Relaxed structures from a DFT study of P substituting for Sc at the coincidence interface of Al3Sc(111) with Ti-terminated TiN(111)

They can include metastable forms and reference structures, such as a clean host or a free molecule. Learned potentials proposed many of the starting structures, and made any amorphous part.

A periodic cell (Al54N36PSc17Ti48), relaxed in r2SCAN with the first 36 atoms held:
156
Lattice="8.6688 5.0049 0 -8.6688 5.0049 0 0 0 23.9776" pbc="T T T"
N -1.446 0.846 19.349
N 1.444 0.838 19.344
N -2.883 3.336 19.349
N -0.008 3.336 19.349
N 2.896 3.336 19.349
N 5.771 3.336 19.349
N -1.446 5.843 19.344
N 4.334 5.843 19.344
N -4.335 5.851 19.349
N 1.444 5.851 19.349
N 0.007 8.341 19.349
N 2.882 8.341 19.349
Ti 0.006 0.008 20.512
Ti 1.444 2.498 20.512
Ti -5.787 5.013 20.512
Ti -2.884 5.012 20.512
Ti -0.008 5.012 20.512
Ti 2.896 5.012 20.512
Ti 5.772 5.012 20.512
Ti -1.446 7.503 20.512
Ti 4.334 7.503 20.512
Ti -1.446 2.506 20.576
Ti 4.334 2.506 20.576
Ti 1.444 7.511 20.576
Al 0.046 1.645 22.808
Al 2.842 1.645 22.808
Al -7.225 4.228 22.808
Al -1.446 4.228 22.808
Al 4.334 4.228 22.808
Al -2.844 6.65 22.808
Al -0.047 6.65 22.808
Al 5.732 6.65 22.808
Al 2.936 6.65 22.808
Sc -4.335 4.174 23
Sc 1.444 4.174 23
Sc 7.223 4.174 23
Al 0.018 0.014 1.309
Sc -1.446 2.506 1.289
Al 1.445 2.481 1.308
Sc 4.337 2.505 1.289
Al -5.797 5.019 1.31
Al -2.873 5.019 1.303
Al -0.016 5.017 1.305
Al 2.907 5.017 1.303
Al 5.763 5.018 1.304
Al -1.445 7.487 1.302
Sc 1.445 7.508 1.289
Al 4.334 7.487 1.302
Al -1.445 0.843 3.684
Sc 1.444 0.837 3.685
Al -2.887 3.338 3.678
Al -0.006 3.336 3.685
Al 2.894 3.336 3.685
Al 5.775 3.337 3.679
Al -4.337 5.849 3.684
Sc -1.446 5.841 3.66
Al 1.444 5.846 3.679
Sc 4.334 5.841 3.661
Al 0.005 8.342 3.684
Al 2.882 8.342 3.685
Al -2.885 1.673 6.04
Al -1.444 4.169 6.041
Al 4.33 4.168 6.041
Al -2.898 6.678 6.04
Al 0.003 6.683 6.04
Al 2.883 6.683 6.04
Al -0.004 1.673 6.074
Al 2.89 1.673 6.073
Al -7.226 4.172 6.073
Sc -4.336 4.175 6.06
Sc 1.443 4.175 6.061
Sc 7.221 4.175 6.061
Al -4.353 2.54 8.414
Sc -1.474 2.523 8.423
Sc 4.358 2.523 8.424
Al -2.926 5.008 8.412
Al 0.016 4.982 8.413
Al 2.868 4.981 8.414
Al 5.81 5.008 8.413
Al -1.432 7.545 8.414
Sc 1.441 7.485 8.424
Al 0.036 0.026 8.546
Al 1.443 2.463 8.549
Al -5.821 5.033 8.544
Sc -1.447 5.846 10.683
Sc 4.333 5.846 10.684
Al -1.406 0.823 10.862
Al 0.034 3.318 10.864
Al 2.851 3.317 10.863
Al -5.786 3.387 10.863
Al -2.967 3.386 10.866
Al 5.852 3.386 10.867
Al -4.377 5.829 10.862
Al 1.442 5.759 10.867
Al 0.002 8.392 10.862
P 1.445 0.841 11.272
Ti -1.474 2.524 13.11
Ti 4.36 2.524 13.111
Ti 1.443 7.482 13.111
Ti 0.02 0.018 13.162
Ti -4.354 2.529 13.153
Ti 1.444 2.484 13.162
Ti -5.802 5.022 13.162
Ti -2.919 5.016 13.152
Ti 0.008 4.983 13.153
Ti 2.88 4.984 13.153
Ti 5.806 5.016 13.153
Ti -1.427 7.534 13.153
N -2.892 1.679 14.325
N -0.011 1.679 14.335
N 2.898 1.679 14.335
N -4.334 4.175 14.334
N -1.451 4.174 14.324
N 1.444 4.177 14.334
N 4.338 4.174 14.324
N 7.222 4.175 14.334
N -2.89 6.684 14.325
N 0.003 6.675 14.324
N 2.884 6.675 14.325
N 1.444 9.17 14.335
Ti -1.445 5.843 15.55
Ti 4.334 5.843 15.55
Ti -1.444 0.837 15.559
Ti 1.444 0.838 15.576
Ti -5.779 3.342 15.559
Ti -2.89 3.34 15.559
Ti 0 3.341 15.559
Ti 2.887 3.34 15.56
Ti 5.778 3.341 15.559
Ti -4.336 5.842 15.559
Ti 1.444 5.844 15.559
Ti -0.001 8.347 15.56
N -0.002 0.004 16.839
N -4.336 2.508 16.836
N -1.448 2.508 16.838
N 1.444 2.507 16.839
N 4.335 2.508 16.838
N -5.78 5.009 16.839
N -2.891 5.01 16.835
N -0.001 5.008 16.836
N 2.889 5.008 16.836
N 5.779 5.01 16.836
N -1.445 7.512 16.836
N 1.444 7.51 16.838
Ti -2.894 1.672 18.116
Ti -0.001 1.673 18.117
Ti 2.888 1.673 18.118
Ti -7.225 4.175 18.118
Ti -4.336 4.176 18.118
Ti -1.448 4.179 18.116
Ti 1.444 4.175 18.118
Ti 4.334 4.178 18.116
Ti 7.224 4.176 18.118
Ti -2.887 6.677 18.115
Ti -0.004 6.675 18.116
Ti 2.891 6.675 18.115

A periodic cell (Al54N36PSc17Ti48), relaxed in r2SCAN with the first 36 atoms held:
156
Lattice="8.6688 5.0049 0 -8.6688 5.0049 0 0 0 23.9776" pbc="T T T"
N -1.446 0.846 19.349
N 1.444 0.838 19.344
N -2.883 3.336 19.349
N -0.008 3.336 19.349
N 2.896 3.336 19.349
N 5.771 3.336 19.349
N -1.446 5.843 19.344
N 4.334 5.843 19.344
N -4.335 5.851 19.349
N 1.444 5.851 19.349
N 0.007 8.341 19.349
N 2.882 8.341 19.349
Ti 0.006 0.008 20.512
Ti 1.444 2.498 20.512
Ti -5.787 5.013 20.512
Ti -2.884 5.012 20.512
Ti -0.008 5.012 20.512
Ti 2.896 5.012 20.512
Ti 5.772 5.012 20.512
Ti -1.446 7.503 20.512
Ti 4.334 7.503 20.512
Ti -1.446 2.506 20.576
Ti 4.334 2.506 20.576
Ti 1.444 7.511 20.576
Al 0.046 1.645 22.808
Al 2.842 1.645 22.808
Al -7.225 4.228 22.808
Al -1.446 4.228 22.808
Al 4.334 4.228 22.808
Al -2.844 6.65 22.808
Al -0.047 6.65 22.808
Al 5.732 6.65 22.808
Al 2.936 6.65 22.808
Sc -4.335 4.174 23
Sc 1.444 4.174 23
Sc 7.223 4.174 23
Sc -1.433 2.499 1.288
Al 1.455 2.477 1.289
Al -8.64 5.014 1.29
Al -5.786 5.013 1.29
Al -2.86 5.012 1.296
Al -0.007 5.013 1.298
Al 2.921 5.015 1.29
Al 5.772 5.013 1.298
Sc -4.324 7.503 1.278
Al -1.434 7.48 1.291
Sc 1.457 7.506 1.278
Al 4.347 7.481 1.296
Sc -7.199 5.828 3.626
Sc -1.424 5.836 3.647
Sc 4.35 5.829 3.646
Al -1.424 0.833 3.669
Al -5.757 3.326 3.662
Al -2.862 3.324 3.683
Al 0.015 3.325 3.671
Al 2.912 3.322 3.661
Al -4.311 5.832 3.661
Al 1.462 5.845 3.66
Al -2.882 8.331 3.66
Al 0.027 8.336 3.661
Al -0.022 1.685 6.047
Al -7.196 4.168 6.011
Sc -4.315 4.166 6.038
Sc 1.487 4.196 6.013
Al 4.361 4.156 6.027
Al -2.873 6.647 6.032
Al -5.76 6.658 6.012
Al 0.031 6.666 6.029
Al 2.926 6.68 6.032
Sc -1.44 9.135 6.012
Al -2.821 1.672 6.074
Al -1.409 4.117 6.074
Al 1.569 2.565 8.3
Al 0.02 9.879 8.294
Al -4.212 2.516 8.421
Al -2.833 4.901 8.42
Al -0.018 4.942 8.39
Al -5.705 4.968 8.387
Al 2.884 4.993 8.406
Al 5.83 5.063 8.386
Sc -4.307 7.49 8.416
Al -1.431 7.53 8.407
Sc 1.481 7.503 8.417
P -0.641 2.04 9.023
Sc 1.419 0.853 10.611
Sc 4.297 5.822 10.685
Sc -1.445 5.888 10.684
Al 5.831 3.38 10.85
Al 1.437 5.782 10.849
Al -5.734 3.37 10.866
Al -2.94 3.371 10.877
Al 2.837 3.359 10.863
Al -4.337 5.791 10.864
Al -0.04 8.382 10.863
Al 0.04 3.392 10.954
Al 7.201 5.785 10.957
Ti -1.461 2.516 13.135
Ti 4.332 2.515 13.098
Ti 1.437 7.51 13.097
Ti -0.007 0.005 13.164
Ti -4.348 2.515 13.174
Ti 1.441 2.513 13.164
Ti -5.775 5.007 13.161
Ti -2.904 5.017 13.173
Ti -0.005 5.017 13.183
Ti 2.869 5.005 13.166
Ti 5.77 5.01 13.183
Ti -1.451 7.532 13.167
N -2.895 1.679 14.337
N -0.011 1.679 14.334
N 2.892 1.679 14.326
N -4.341 4.179 14.337
N -1.453 4.177 14.337
N 1.437 4.176 14.34
N 4.325 4.17 14.336
N 7.219 4.181 14.341
N -2.902 6.689 14.333
N 0 6.688 14.336
N 2.873 6.683 14.334
N 1.441 9.174 14.326
Ti -1.45 0.838 15.568
Ti 1.439 0.841 15.558
Ti -5.783 3.346 15.562
Ti -2.897 3.344 15.569
Ti -0.002 3.345 15.568
Ti 2.881 3.341 15.562
Ti 5.775 3.342 15.565
Ti -4.341 5.844 15.562
Ti -1.451 5.844 15.564
Ti 1.441 5.845 15.565
Ti 4.33 5.847 15.563
Ti -0.005 8.352 15.562
N -0.002 0.006 16.841
N -4.34 2.508 16.842
N -1.449 2.509 16.844
N 1.442 2.507 16.841
N 4.331 2.508 16.841
N -5.783 5.01 16.84
N -2.895 5.013 16.842
N -0.004 5.011 16.844
N 2.884 5.009 16.841
N 5.775 5.01 16.844
N -1.448 7.515 16.841
N 1.441 7.513 16.841
Ti -2.894 1.672 18.119
Ti 0 1.672 18.118
Ti 2.886 1.672 18.117
Ti -7.226 4.178 18.118
Ti -4.336 4.176 18.12
Ti -1.447 4.178 18.119
Ti 1.442 4.176 18.121
Ti 4.331 4.178 18.118
Ti 7.222 4.177 18.121
Ti -2.89 6.678 18.118
Ti -0.005 6.677 18.118
Ti 2.889 6.677 18.118

A slab (Al54N36PSc17Ti48, net moment 6.2 μB), relaxed in r2SCAN with the first 36 atoms held:
156
Lattice="8.6688 5.0049 0 -8.6688 5.0049 0 0 0 34.71" pbc="T T F"
N -1.446 0.846 12.681
N 1.444 0.838 12.676
N -2.883 3.336 12.681
N -0.008 3.336 12.681
N 2.896 3.336 12.681
N 5.771 3.336 12.681
N -1.446 5.843 12.676
N 4.333 5.843 12.676
N -4.336 5.851 12.681
N 1.444 5.851 12.681
N 0.006 8.341 12.681
N 2.881 8.341 12.681
Ti 0.006 0.007 13.844
Ti 1.444 2.498 13.844
Ti -5.787 5.012 13.844
Ti -2.884 5.012 13.844
Ti -0.008 5.012 13.844
Ti 2.895 5.012 13.844
Ti 5.772 5.012 13.844
Ti -1.446 7.503 13.844
Ti 4.333 7.503 13.844
Ti -1.446 2.506 13.908
Ti 4.334 2.506 13.908
Ti 1.444 7.511 13.908
Al 0.046 1.645 16.14
Al 2.842 1.645 16.14
Al -7.225 4.228 16.14
Al -1.446 4.228 16.14
Al 4.334 4.228 16.14
Al -2.844 6.65 16.14
Al -0.048 6.65 16.14
Al 5.732 6.65 16.14
Al 2.935 6.65 16.14
Sc -4.336 4.174 16.332
Sc 1.444 4.174 16.332
Sc 7.223 4.174 16.332
P 1.444 0.841 4.698
Ti 0.006 0.006 6.478
Ti -4.333 2.511 6.504
Ti -1.447 2.506 6.497
Ti 1.445 2.497 6.478
Ti 4.336 2.506 6.498
Ti -5.786 5.01 6.478
Ti -2.894 5.002 6.504
Ti 0.007 5.005 6.504
Ti 2.882 5.005 6.503
Ti 5.784 5.002 6.504
Ti -1.447 7.516 6.503
Ti 1.445 7.507 6.499
N -2.887 1.671 7.663
N -0.003 1.672 7.656
N 2.891 1.672 7.656
N -7.225 4.172 7.655
N -4.319 4.165 7.669
N -1.443 4.171 7.663
N 1.444 4.193 7.669
N 4.332 4.171 7.663
N 7.207 4.165 7.669
N -2.894 6.676 7.663
N 0 6.679 7.663
N 2.888 6.679 7.664
Ti 1.444 0.837 8.877
Ti -5.775 3.343 8.897
Ti -2.888 3.338 8.893
Ti 0.004 3.343 8.897
Ti 2.884 3.343 8.897
Ti 5.776 3.338 8.893
Ti -4.335 5.836 8.897
Ti -1.446 5.842 8.891
Ti 1.444 5.845 8.893
Ti 4.334 5.842 8.891
Ti 7.223 5.836 8.897
Ti -0.006 8.348 8.897
N -0.002 0.003 10.173
N -4.335 2.506 10.174
N -1.442 2.504 10.175
N 1.444 2.507 10.173
N 4.33 2.504 10.175
N -5.779 5.008 10.173
N -2.891 5.007 10.174
N 0 5.008 10.174
N 2.888 5.008 10.173
N 5.779 5.007 10.174
N -1.446 7.511 10.174
N 1.444 7.515 10.175
Ti 0.001 1.671 11.449
Ti 2.886 1.671 11.449
Ti -7.225 4.177 11.449
Ti -2.891 1.672 11.451
Ti -4.335 4.174 11.454
Ti -1.446 4.175 11.451
Ti 1.444 4.176 11.454
Ti 4.333 4.175 11.451
Ti 7.222 4.174 11.454
Ti -2.891 6.677 11.45
Ti -0.001 6.677 11.451
Ti 2.889 6.677 11.451
Al 0.017 0.017 18.61
Sc -1.446 2.507 18.59
Al 1.443 2.483 18.61
Sc 4.333 2.507 18.591
Al -5.798 5.021 18.612
Al -2.872 5.022 18.609
Al -0.019 5.021 18.61
Al 2.906 5.022 18.609
Al 5.76 5.021 18.611
Al -1.446 7.488 18.607
Sc 1.443 7.512 18.591
Al 4.332 7.488 18.608
Al -1.447 0.846 20.983
Sc 1.442 0.841 20.971
Al -5.786 3.342 20.985
Al -2.891 3.343 20.981
Al -0.005 3.342 20.984
Al 2.889 3.342 20.983
Al 5.773 3.343 20.982
Sc -1.448 5.846 20.966
Sc 4.332 5.846 20.965
Al -4.338 5.851 20.984
Al 1.443 5.851 20.981
Al -0.001 8.348 20.983
Al -2.889 1.675 23.335
Al 2.885 1.676 23.35
Al -1.444 4.178 23.337
Al 4.326 4.179 23.336
Al -2.897 6.679 23.338
Al -0.006 6.688 23.337
Al 2.888 6.688 23.336
Al -0.002 1.677 23.35
Al -7.228 4.182 23.35
Sc -4.344 4.185 23.36
Sc 1.44 4.174 23.363
Sc 7.225 4.184 23.362
Al -4.347 2.547 25.733
Sc -1.463 2.522 25.664
Sc 4.338 2.523 25.665
Al -2.926 5.008 25.738
Al 0.014 4.999 25.737
Al 2.862 4.998 25.736
Al 5.8 5.009 25.736
Sc 1.438 7.507 25.665
Al -1.447 7.551 25.735
Al -5.811 5.032 25.849
Al 0.018 0.027 25.854
Al 1.439 2.486 25.854
Sc -1.454 5.858 28.03
Sc 4.325 5.859 28.027
Al -5.701 3.361 28.086
Al 0.034 3.426 28.093
Al 2.839 3.427 28.091
Al -4.305 5.781 28.091
Al 7.175 5.781 28.09
Al -0.098 8.361 28.09
Al -2.891 3.35 28.196
Al 5.761 3.351 28.198
Al 1.437 5.868 28.198

A slab (Al54N36PSc17Ti48, net moment 7.5 μB), relaxed in r2SCAN with the first 36 atoms held:
156
Lattice="8.6688 5.0049 0 -8.6688 5.0049 0 0 0 34.71" pbc="T T F"
N -1.446 0.846 12.681
N 1.444 0.838 12.676
N -2.883 3.336 12.681
N -0.008 3.336 12.681
N 2.896 3.336 12.681
N 5.771 3.336 12.681
N -1.446 5.843 12.676
N 4.333 5.843 12.676
N -4.336 5.851 12.681
N 1.444 5.851 12.681
N 0.006 8.341 12.681
N 2.881 8.341 12.681
Ti 0.006 0.007 13.844
Ti 1.444 2.498 13.844
Ti -5.787 5.012 13.844
Ti -2.884 5.012 13.844
Ti -0.008 5.012 13.844
Ti 2.895 5.012 13.844
Ti 5.772 5.012 13.844
Ti -1.446 7.503 13.844
Ti 4.333 7.503 13.844
Ti -1.446 2.506 13.908
Ti 4.334 2.506 13.908
Ti 1.444 7.511 13.908
Al 0.046 1.645 16.14
Al 2.842 1.645 16.14
Al -7.225 4.228 16.14
Al -1.446 4.228 16.14
Al 4.334 4.228 16.14
Al -2.844 6.65 16.14
Al -0.048 6.65 16.14
Al 5.732 6.65 16.14
Al 2.935 6.65 16.14
Sc -4.336 4.174 16.332
Sc 1.444 4.174 16.332
Sc 7.223 4.174 16.332
Ti 0 0.002 6.499
Ti -4.335 2.505 6.499
Ti -1.445 2.505 6.501
Ti 1.445 2.505 6.499
Ti 4.334 2.505 6.501
Ti -5.78 5.007 6.499
Ti -2.89 5.007 6.499
Ti 0 5.007 6.499
Ti 2.889 5.007 6.499
Ti 5.779 5.007 6.499
Ti -1.445 7.51 6.499
Ti 1.445 7.51 6.501
N -2.89 1.672 7.663
N -0.001 1.671 7.663
N 2.889 1.672 7.663
N -7.225 4.174 7.663
N -4.335 4.174 7.662
N -1.446 4.174 7.663
N 1.444 4.174 7.662
N 4.334 4.174 7.662
N 7.223 4.174 7.662
N -2.89 6.676 7.663
N -0.001 6.677 7.662
N 2.889 6.676 7.663
Ti -1.446 0.837 8.893
Ti 1.444 0.837 8.891
Ti -5.78 3.34 8.893
Ti -2.891 3.34 8.894
Ti 0 3.34 8.893
Ti 2.888 3.34 8.893
Ti 5.779 3.34 8.893
Ti -4.335 5.842 8.893
Ti -1.446 5.842 8.891
Ti 1.444 5.842 8.893
Ti 4.334 5.842 8.891
Ti -0.001 8.345 8.893
N -0.002 0.003 10.173
N -4.335 2.507 10.173
N -1.446 2.506 10.175
N 1.444 2.507 10.173
N 4.334 2.506 10.175
N -5.779 5.008 10.173
N -2.891 5.008 10.173
N 0 5.008 10.173
N 2.888 5.008 10.173
N 5.779 5.008 10.173
N -1.446 7.512 10.173
N 1.444 7.511 10.175
Ti -2.892 1.671 11.452
Ti 0 1.671 11.452
Ti 2.887 1.671 11.452
Ti -7.225 4.176 11.452
Ti -4.335 4.175 11.453
Ti -1.446 4.176 11.452
Ti 1.444 4.175 11.453
Ti 4.333 4.176 11.452
Ti 7.223 4.174 11.453
Ti -2.889 6.676 11.451
Ti -0.002 6.676 11.452
Ti 2.89 6.676 11.451
Al 0.017 0.017 18.612
Sc -1.447 2.508 18.59
Al 1.443 2.483 18.61
Sc 4.335 2.506 18.588
Al -5.798 5.02 18.617
Al -2.875 5.02 18.611
Al -0.02 5.022 18.607
Al 2.907 5.023 18.605
Al 5.762 5.019 18.611
Al -1.446 7.489 18.608
Sc 1.444 7.513 18.594
Al 4.333 7.49 18.609
Al -1.448 0.844 20.981
Sc 1.44 0.839 20.983
Al -5.786 3.341 20.997
Al -2.894 3.34 20.981
Al -0.009 3.338 20.979
Al 2.89 3.339 20.973
Al 5.773 3.339 20.975
Al -4.336 5.845 20.985
Sc -1.445 5.847 20.967
Sc 4.329 5.846 20.963
Al 1.443 5.861 20.983
Al 0.001 8.347 20.988
Al -0.004 1.678 23.343
Al 2.892 1.687 23.335
Al -1.446 4.177 23.335
Sc 1.44 4.183 23.325
Al 4.326 4.174 23.321
Sc 7.218 4.17 23.35
Al -2.892 6.664 23.337
Al 5.779 6.672 23.334
Al -7.232 4.182 23.39
Sc -4.345 4.168 23.378
Al 0.012 6.694 23.356
Al 2.876 6.688 23.354
Sc -1.457 2.508 25.66
Al -2.921 4.988 25.737
Al 0.025 4.997 25.72
Al 2.86 4.981 25.712
Al 5.804 4.993 25.695
Sc -4.297 7.526 25.656
Al -1.421 7.534 25.743
Sc 1.465 7.517 25.746
Al 0.002 0.044 25.823
Al -4.327 2.513 25.761
Al 1.447 2.513 25.757
Al -5.794 5.087 25.771
Al 2.838 3.302 28.03
Al 0.046 3.355 28.044
P -6.946 4.827 27.998
Sc 4.352 5.731 28.009
Sc -1.451 5.803 28.037
Al 7.162 5.781 28.036
Al -4.331 5.813 28.081
Al -2.878 3.279 28.197
Al 1.453 5.729 28.229
Al -2.871 8.302 28.209
Al -0.127 8.251 28.184
Al 3.076 8.009 28.363

A slab (Al54N36PSc17Ti48, net moment 7.5 μB), relaxed in r2SCAN with the first 36 atoms held:
156
Lattice="8.6688 5.0049 0 -8.6688 5.0049 0 0 0 34.71" pbc="T T F"
N -1.446 0.846 12.681
N 1.444 0.838 12.676
N -2.883 3.336 12.681
N -0.008 3.336 12.681
N 2.896 3.336 12.681
N 5.771 3.336 12.681
N -1.446 5.843 12.676
N 4.333 5.843 12.676
N -4.336 5.851 12.681
N 1.444 5.851 12.681
N 0.006 8.341 12.681
N 2.881 8.341 12.681
Ti 0.006 0.007 13.844
Ti 1.444 2.498 13.844
Ti -5.787 5.012 13.844
Ti -2.884 5.012 13.844
Ti -0.008 5.012 13.844
Ti 2.895 5.012 13.844
Ti 5.772 5.012 13.844
Ti -1.446 7.503 13.844
Ti 4.333 7.503 13.844
Ti -1.446 2.506 13.908
Ti 4.334 2.506 13.908
Ti 1.444 7.511 13.908
Al 0.046 1.645 16.14
Al 2.842 1.645 16.14
Al -7.225 4.228 16.14
Al -1.446 4.228 16.14
Al 4.334 4.228 16.14
Al -2.844 6.65 16.14
Al -0.048 6.65 16.14
Al 5.732 6.65 16.14
Al 2.935 6.65 16.14
Sc -4.336 4.174 16.332
Sc 1.444 4.174 16.332
Sc 7.223 4.174 16.332
Ti 0 0.002 6.499
Ti -4.335 2.505 6.499
Ti -1.445 2.505 6.501
Ti 1.445 2.505 6.499
Ti 4.334 2.505 6.501
Ti -5.78 5.007 6.499
Ti -2.89 5.007 6.499
Ti 0 5.007 6.499
Ti 2.889 5.007 6.499
Ti 5.779 5.007 6.499
Ti -1.445 7.51 6.499
Ti 1.445 7.51 6.501
N -2.89 1.672 7.663
N -0.001 1.671 7.663
N 2.889 1.672 7.663
N -7.225 4.174 7.663
N -4.335 4.174 7.662
N -1.446 4.174 7.662
N 1.444 4.174 7.662
N 4.334 4.174 7.663
N 7.223 4.174 7.662
N -2.89 6.676 7.663
N -0.001 6.677 7.663
N 2.889 6.676 7.663
Ti -1.446 0.837 8.893
Ti 1.444 0.837 8.891
Ti -5.78 3.34 8.893
Ti -2.891 3.34 8.894
Ti 0 3.34 8.893
Ti 2.888 3.34 8.893
Ti 5.779 3.34 8.893
Ti -4.335 5.842 8.893
Ti -1.445 5.842 8.891
Ti 1.444 5.842 8.893
Ti 4.334 5.842 8.891
Ti -0.001 8.345 8.894
N -0.002 0.003 10.173
N -4.335 2.507 10.173
N -1.446 2.506 10.175
N 1.444 2.507 10.173
N 4.334 2.506 10.175
N -5.779 5.008 10.173
N -2.891 5.008 10.173
N 0 5.008 10.173
N 2.888 5.008 10.173
N 5.779 5.008 10.173
N -1.446 7.512 10.173
N 1.444 7.511 10.175
Ti -2.892 1.671 11.452
Ti 0 1.671 11.452
Ti 2.887 1.671 11.452
Ti -7.225 4.176 11.452
Ti -4.335 4.174 11.453
Ti -1.446 4.176 11.452
Ti 1.444 4.175 11.453
Ti 4.333 4.176 11.452
Ti 7.223 4.175 11.453
Ti -2.889 6.676 11.452
Ti -0.002 6.676 11.452
Ti 2.89 6.676 11.451
Al 0.016 0.016 18.615
Sc -1.448 2.507 18.588
Al 1.443 2.483 18.61
Sc 4.335 2.507 18.589
Al -5.799 5.02 18.614
Al -2.875 5.019 18.609
Al -0.019 5.022 18.607
Al 2.907 5.022 18.607
Al 5.761 5.019 18.612
Al -1.447 7.49 18.609
Sc 1.442 7.513 18.593
Al 4.332 7.488 18.608
Al -1.448 0.84 20.986
Sc 1.444 0.838 20.983
Al -5.787 3.341 20.988
Al -2.891 3.338 20.974
Al -0.007 3.337 20.974
Al 2.892 3.339 20.978
Al 5.776 3.34 20.981
Al -4.336 5.847 20.98
Sc -1.445 5.846 20.963
Sc 4.328 5.846 20.967
Al 1.441 5.86 20.983
Al -0.001 8.347 20.995
Al -0.01 1.686 23.337
Al 2.886 1.678 23.343
Sc -4.337 4.17 23.348
Al -1.447 4.173 23.321
Sc 1.44 4.183 23.325
Al 4.326 4.176 23.335
Al -2.898 6.672 23.333
Al 5.772 6.663 23.336
Al -7.224 4.182 23.39
Al 0.005 6.687 23.354
Al 2.869 6.694 23.356
Sc -1.443 9.172 23.38
Al -4.372 2.529 25.741
Sc -1.495 2.52 25.656
Sc 4.334 2.508 25.659
Al -2.928 4.992 25.694
Al 0.017 4.98 25.713
Al 2.853 4.997 25.719
Al 5.798 4.987 25.739
Sc 1.41 7.517 25.745
Al 0.01 0.085 25.776
Al 1.431 2.512 25.759
Al -5.787 5.044 25.818
Al -1.465 7.516 25.761
Al 0.041 3.301 28.034
Al 2.833 3.358 28.038
P -7.536 4.833 28.012
Sc -1.479 5.73 28.008
Al -4.289 5.779 28.035
Sc 4.326 5.803 28.035
Al 7.214 5.815 28.083
Al -2.93 3.3 28.202
Al 1.424 5.731 28.225
Al -2.923 8.28 28.205
Al 2.996 8.257 28.175
Al -0.203 8.004 28.376

A slab (Al54N36PSc17Ti48, net moment 7.5 μB), relaxed in r2SCAN with the first 36 atoms held:
156
Lattice="8.6688 5.0049 0 -8.6688 5.0049 0 0 0 34.71" pbc="T T F"
N -1.446 0.846 12.681
N 1.444 0.838 12.676
N -2.883 3.336 12.681
N -0.008 3.336 12.681
N 2.896 3.336 12.681
N 5.771 3.336 12.681
N -1.446 5.843 12.676
N 4.333 5.843 12.676
N -4.336 5.851 12.681
N 1.444 5.851 12.681
N 0.006 8.341 12.681
N 2.881 8.341 12.681
Ti 0.006 0.007 13.844
Ti 1.444 2.498 13.844
Ti -5.787 5.012 13.844
Ti -2.884 5.012 13.844
Ti -0.008 5.012 13.844
Ti 2.895 5.012 13.844
Ti 5.772 5.012 13.844
Ti -1.446 7.503 13.844
Ti 4.333 7.503 13.844
Ti -1.446 2.506 13.908
Ti 4.334 2.506 13.908
Ti 1.444 7.511 13.908
Al 0.046 1.645 16.14
Al 2.842 1.645 16.14
Al -7.225 4.228 16.14
Al -1.446 4.228 16.14
Al 4.334 4.228 16.14
Al -2.844 6.65 16.14
Al -0.048 6.65 16.14
Al 5.732 6.65 16.14
Al 2.935 6.65 16.14
Sc -4.336 4.174 16.332
Sc 1.444 4.174 16.332
Sc 7.223 4.174 16.332
Ti 0 0.002 6.499
Ti -4.335 2.505 6.499
Ti -1.445 2.505 6.501
Ti 1.445 2.505 6.499
Ti 4.334 2.505 6.501
Ti -5.779 5.007 6.499
Ti -2.89 5.007 6.499
Ti 0 5.007 6.499
Ti 2.889 5.007 6.499
Ti 5.779 5.007 6.499
Ti -1.445 7.51 6.499
Ti 1.445 7.51 6.501
N -2.89 1.672 7.663
N -0.001 1.672 7.663
N 2.889 1.672 7.662
N -7.225 4.174 7.662
N -4.335 4.174 7.662
N -1.445 4.174 7.662
N 1.444 4.174 7.662
N 4.334 4.174 7.662
N 7.223 4.174 7.662
N -2.89 6.677 7.663
N -0.001 6.677 7.662
N 2.889 6.676 7.663
Ti -1.446 0.837 8.893
Ti 1.444 0.837 8.891
Ti -5.78 3.34 8.893
Ti -2.891 3.34 8.893
Ti 0 3.34 8.893
Ti 2.888 3.34 8.893
Ti 5.779 3.34 8.893
Ti -4.335 5.842 8.893
Ti -1.445 5.842 8.891
Ti 1.444 5.842 8.893
Ti 4.334 5.842 8.891
Ti -0.001 8.345 8.893
N -0.002 0.003 10.173
N -4.335 2.507 10.173
N -1.446 2.506 10.175
N 1.444 2.507 10.173
N 4.334 2.506 10.175
N -5.779 5.008 10.173
N -2.891 5.008 10.173
N 0 5.008 10.173
N 2.888 5.008 10.173
N 5.779 5.008 10.173
N -1.446 7.512 10.173
N 1.444 7.511 10.175
Ti -2.892 1.671 11.451
Ti 0 1.671 11.451
Ti 2.887 1.672 11.452
Ti -7.225 4.176 11.451
Ti -4.336 4.175 11.453
Ti -1.446 4.176 11.451
Ti 1.444 4.175 11.453
Ti 4.333 4.176 11.452
Ti 7.223 4.175 11.453
Ti -2.89 6.676 11.452
Ti -0.002 6.676 11.452
Ti 2.89 6.677 11.451
Al 0.014 0.017 18.607
Sc -1.448 2.508 18.603
Al 1.441 2.484 18.605
Sc 4.332 2.508 18.592
Al -5.797 5.02 18.605
Al -2.872 5.022 18.611
Al -0.019 5.02 18.612
Al 2.906 5.023 18.607
Al 5.761 5.021 18.612
Al -1.447 7.488 18.606
Sc 1.443 7.513 18.593
Al 4.333 7.488 18.611
Sc 1.447 0.838 20.944
Al -1.448 0.848 20.99
Al -5.78 3.34 20.98
Al -2.884 3.34 21.005
Al -0.009 3.341 20.992
Al 2.886 3.338 20.982
Al 5.767 3.343 20.984
Al -4.332 5.849 20.979
Sc 4.326 5.842 20.968
Sc -1.445 5.852 20.968
Al 1.439 5.858 20.983
Al 0.002 8.354 20.983
Al 2.87 1.677 23.334
Al -7.235 4.193 23.336
Sc -4.353 4.192 23.346
Sc 1.449 4.212 23.335
Sc 7.197 4.161 23.337
Al -2.856 1.695 23.414
Al -0.053 1.707 23.361
Al -1.443 4.141 23.413
Al 4.329 4.186 23.366
Al -2.899 6.67 23.362
Al -0.009 6.683 23.368
Al 2.894 6.697 23.364
Al 1.49 2.572 25.642
Al -0.035 9.966 25.648
Sc 4.308 2.508 25.706
Al -5.745 4.997 25.728
Sc 1.435 7.545 25.709
Al -4.27 2.535 25.755
Al -0.053 4.947 25.758
Al -2.875 4.952 25.754
Al 2.822 5.007 25.772
Al 5.8 5.091 25.755
Al -1.472 7.582 25.77
P -0.68 2.099 26.525
Sc 1.397 0.878 27.963
Sc -1.469 5.898 28.068
Sc 4.286 5.854 28.071
Al -2.85 3.329 28.166
Al -5.746 3.377 28.172
Al 2.833 3.384 28.205
Al 5.754 3.373 28.198
Al -4.34 5.817 28.174
Al 1.415 5.862 28.198
Al -0.061 8.393 28.199
Al 0.022 3.419 28.526
Al 7.178 5.807 28.501
